Relaxed point defects in Sc3Sb2Te (Immm)

Each is one defect in a periodic cell, named by the atoms that it adds and removes. Nearby atoms may have rearranged, and its site needn't be the most stable one. Unless it was free, the lattice is the bulk crystal's, which may come from another functional.

One interstitial Ga atom (GaSb24Sc36Te12), relaxed in r2SCAN+rVV10 with the lattice free:
73
Lattice="0 -11.7544 -0.0459 -12.4511 5.8772 0.023 0 5.8284 -12.5049" pbc="T T T"
Te -4.151 -2.994 -12.532
Sc -8.313 -0.029 -12.51
Te -12.446 2.883 -12.509
Sc -8.283 5.849 -12.487
Sc -2.073 2.66 -10.73
Sb -2.073 5.856 -10.591
Sb -2.073 -0.14 -10.484
Sb -6.225 -0.029 -10.473
Sb -10.371 5.849 -10.45
Sc -6.236 -2.962 -10.364
Sb -10.383 -0.023 -10.448
Sc -6.282 2.917 -10.403
Sb -6.214 5.854 -10.425
Sc -10.315 8.794 -10.38
Sc -2.073 -2.994 -10.347
Sc -10.36 2.916 -10.341
Ga -2.073 4.219 -8.585
Sc -4.19 -5.822 -8.378
Sc -4.148 -0.077 -8.45
Sc -8.289 -0.011 -8.444
Sc -12.407 0.055 -8.355
Sb -4.239 2.823 -8.375
Sc -12.449 5.8 -8.427
Sc -8.308 5.866 -8.421
Sb -12.358 8.7 -8.352
Sb -4.153 -2.953 -8.329
Sb -8.304 -2.948 -8.336
Sb -12.444 2.924 -8.306
Sb -8.293 2.929 -8.313
Te -6.244 -5.869 -6.271
Sc -10.367 -2.928 -6.254
Sc -6.229 -2.925 -6.271
Sc -2.073 -2.886 -6.255
Te -6.216 0.009 -6.27
Te -2.073 0.05 -6.272
Te -10.353 0.008 -6.248
Sc -6.23 2.95 -6.231
Sc -10.368 2.952 -6.248
Te -10.381 5.886 -6.247
Te -2.073 -5.745 -6.077
Sc -2.073 3.009 -6.123
Sb -12.429 -2.928 -4.182
Sb -8.312 -2.931 -4.222
Sb -4.157 -2.918 -4.206
Sb -8.285 2.946 -4.199
Sb -4.168 2.949 -4.159
Sb -12.439 2.959 -4.183
Sc -8.301 -5.87 -4.126
Sc -4.169 -5.861 -4.071
Sc -8.296 0.008 -4.103
Sc -4.147 0.007 -4.092
Sc 0.001 0.007 -4.092
Sc -12.428 0.016 -4.048
Sc -2.073 -8.802 -2.198
Sc -10.371 -2.926 -2.173
Sc -6.257 -2.93 -2.216
Sc -2.073 -2.917 -2.189
Sc -10.339 2.947 -2.193
Sc -6.226 2.951 -2.15
Sb -10.35 -5.866 -2.11
Sb -6.253 -5.869 -2.077
Sb -2.073 -5.862 -2.069
Sb -10.344 0.009 -2.054
Sb -6.247 0.011 -2.087
Sb -2.073 0.014 -2.069
Sc -12.391 -5.872 -0.074
Te -4.227 -2.942 -0.098
Sc -4.205 0.005 -0.051
Te -12.37 2.935 -0.075
Sc -4.158 -5.896 -0.039
Te -8.321 -2.918 -0.03
Sc -12.439 -0.019 -0.016
Te -8.276 2.959 -0.007
